Relaxed crystal structures

PbTe5O11 (C2/c), relaxed in HSE06:
{"group": "C2/c", "cell": {"a": 19.475, "b": 4.565, "c": 25.952, "beta": 98.84}, "sites": [["Pb", "8f", 0.245, 0.105, 0.1828], ["Te", "8f", 0.0761, 0.4349, 0.9541], ["Te", "8f", 0.0885, 0.0976, 0.575], ["Te", "8f", 0.0926, 0.2353, 0.3207], ["Te", "8f", 0.0938, 0.2577, 0.7137], ["Te", "8f", 0.2388, 0.3453, 0.558], ["O", "8f", 0.0109, 0.3288, 0.5909], ["O", "8f", 0.0419, 0.238, 0.4824], ["O", "8f", 0.0857, 0.1209, 0.2412], ["O", "8f", 0.0908, 0.3795, 0.7935], ["O", "8f", 0.1116, -0.0267, 0.1485], ["O", "8f", 0.1099, 0.4159, 0.3955], ["O", "8f", 0.1415, 0.4483, 0.5748], ["O", "8f", 0.1877, 0.1831, 0.3292], ["O", "8f", 0.1897, 0.3023, 0.7265], ["O", "8f", 0.1926, 0.3612, 0.4872], ["O", "8f", 0.2124, 0.0229, 0.0783]]}

WTe3O12 (P-1), relaxed in HSE06:
{"group": "P-1", "cell": {"a": 5.027, "b": 5.223, "c": 7.246, "alpha": 86.97, "beta": 89.96, "gamma": 89.99}, "sites": [["W", "1a", 0, 0, 0], ["Te", "1b", 0, 0, 0.5], ["Te", "1e", 0.5, 0.5, 0], ["Te", "1h", 0.5, 0.5, 0.5], ["O", "2i", 0.1047, 1.0015, 0.7497], ["O", "2i", 0.1905, 0.3094, 0.4391], ["O", "2i", 0.1987, 0.6983, 0.0527], ["O", "2i", 0.302, 0.1975, 0.0509], ["O", "2i", 0.3101, 0.8092, 0.4396], ["O", "2i", 0.38, 0.5013, 0.7496]]}

Cs2Te4O9 (I-42d), relaxed in HSE06:
{"group": "I-42d", "cell": {"a": 10.822, "c": 20.776}, "sites": [["Cs", "8c", 0, 0, 0.2458], ["Cs", "8d", 0.2742, 0.25, 0.125], ["Te", "16e", 0.1084, 0.1348, 0.4278], ["Te", "16e", 0.1218, 0.126, 0.9387], ["O", "8c", 0, 0, 0.3979], ["O", "16e", 0.0062, 0.7009, 0.7677], ["O", "16e", 0.0553, 0.2155, 0.3487], ["O", "16e", 0.0643, 0.1719, 0.0197], ["O", "16e", 0.175, 0.7153, 0.053]]}

Sc2TeO6 (P321), relaxed in HSE06:
{"group": "P321", "cell": {"a": 8.748, "c": 4.804}, "sites": [["Sc", "3e", 0.3702, 0, 0], ["Sc", "3f", 0.7058, 0, 0.5], ["Te", "1a", 0, 0, 0], ["Te", "2d", "1/3", "2/3", 0.4961], ["O", "6g", 0.0906, 0.2093, 0.2181], ["O", "6g", 0.1249, 0.581, 0.2736], ["O", "6g", 0.2223, 0.4568, 0.7183]]}

WTe3O12 (R-3c), relaxed in HSE06:
{"group": "R-3c", "cell": {"a": 10.053, "c": 13.019}, "sites": [["W", "6b", 0, 0, 0], ["Te", "18d", 0.5, 0, 0], ["O", "18e", 0.6905, 0, 0.25], ["O", "18e", 0.1899, 0, 0.25], ["O", "36f", 0.6981, 0.5006, 0.2505]]}
